Relaxed crystal structures

Cu2InAlSeS3 (P1), relaxed in HSE06:
{"group": "P1", "cell": {"a": 5.52, "b": 5.515, "c": 6.722, "alpha": 113.94, "beta": 114.37, "gamma": 90.16}, "sites": [["Cu", "1a", 0, 0, 0], ["Cu", "1a", 0.2077, 0.7347, 0.473], ["In", "1a", 0.733, 0.2597, 0.4864], ["Al", "1a", 0.4756, 0.5159, 0.9934], ["Se", "1a", 0.593, 0.1252, 0.7528], ["S", "1a", 0.1287, 0.6434, 0.7532], ["S", "1a", 0.3452, 0.3922, 0.2248], ["S", "1a", 0.848, 0.8584, 0.224]]}

Cu2InAlSe3S (P1), relaxed in HSE06:
{"group": "P1", "cell": {"a": 5.664, "b": 5.658, "c": 6.876, "alpha": 113.97, "beta": 114.11, "gamma": 90.12}, "sites": [["Cu", "1a", 0, 0, 0], ["Cu", "1a", 0.2376, 0.7056, 0.4735], ["In", "1a", 0.7265, 0.231, 0.4867], ["Al", "1a", 0.4771, 0.4742, 0.9936], ["Se", "1a", 0.1291, 0.62, 0.7525], ["Se", "1a", 0.5952, 0.0979, 0.7519], ["Se", "1a", 0.8576, 0.8297, 0.2249], ["S", "1a", 0.3512, 0.3614, 0.2251]]}

Cu2MgSiTe3S (Cm), relaxed in HSE06:
{"group": "Cm", "cell": {"a": 8.416, "b": 8.469, "c": 7.023, "beta": 125.59}, "sites": [["Cu", "4b", 0, 0.2246, 0], ["Mg", "2a", 0.4589, 0, 0.4498], ["Si", "2a", 0.0047, 0, 0.4665], ["Te", "2a", 0.6349, 0, 0.2056], ["Te", "4b", 0.1234, 0.2342, 0.7368], ["S", "2a", 0.0955, 0, 0.2329]]}

Cu2CdSnSe3S (Cm), relaxed in HSE06:
{"group": "Cm", "cell": {"a": 8.205, "b": 8.232, "c": 6.987, "beta": 125.64}, "sites": [["Cu", "4b", 0, 0.236, 0], ["Cd", "2a", 0.4864, 0, 0.4798], ["Sn", "2a", 0.9979, 0, 0.4856], ["Se", "2a", 0.615, 0, 0.2071], ["Se", "4b", 0.1327, 0.2435, 0.7629], ["S", "2a", 0.1015, 0, 0.2208]]}

Cu2ZnGeTe3S (Cm), relaxed in HSE06:
{"group": "Cm", "cell": {"a": 8.236, "b": 8.347, "c": 7.111, "beta": 124.72}, "sites": [["Cu", "4b", 0, 0.223, 0], ["Zn", "2a", 0.4668, 0, 0.4602], ["Ge", "2a", 0.0035, 0, 0.4674], ["Te", "2a", 0.6161, 0, 0.2041], ["Te", "4b", 0.1203, 0.2474, 0.7361], ["S", "2a", 0.1113, 0, 0.2315]]}

Cu2HgGeTeSe3 (Cm), relaxed in HSE06:
{"group": "Cm", "cell": {"a": 8.375, "b": 8.317, "c": 7.018, "beta": 125.89}, "sites": [["Cu", "4b", 0, 0.2356, 0], ["Hg", "2a", 0.491, 0, 0.4863], ["Ge", "2a", 0.9761, 0, 0.4792], ["Te", "2a", 0.3573, 0, 0.7666], ["Se", "2a", 0.8859, 0, 0.7461], ["Se", "4b", 0.3568, 0.2716, 0.2202]]}

Cu2CdGeTeSe3 (Cm), relaxed in HSE06:
{"group": "Cm", "cell": {"a": 8.369, "b": 8.31, "c": 7.01, "beta": 125.85}, "sites": [["Cu", "4b", 0, 0.2362, 0], ["Cd", "2a", 0.493, 0, 0.4775], ["Ge", "2a", 0.9792, 0, 0.4821], ["Te", "2a", 0.3595, 0, 0.7636], ["Se", "2a", 0.8857, 0, 0.7459], ["Se", "4b", 0.3574, 0.2721, 0.2215]]}
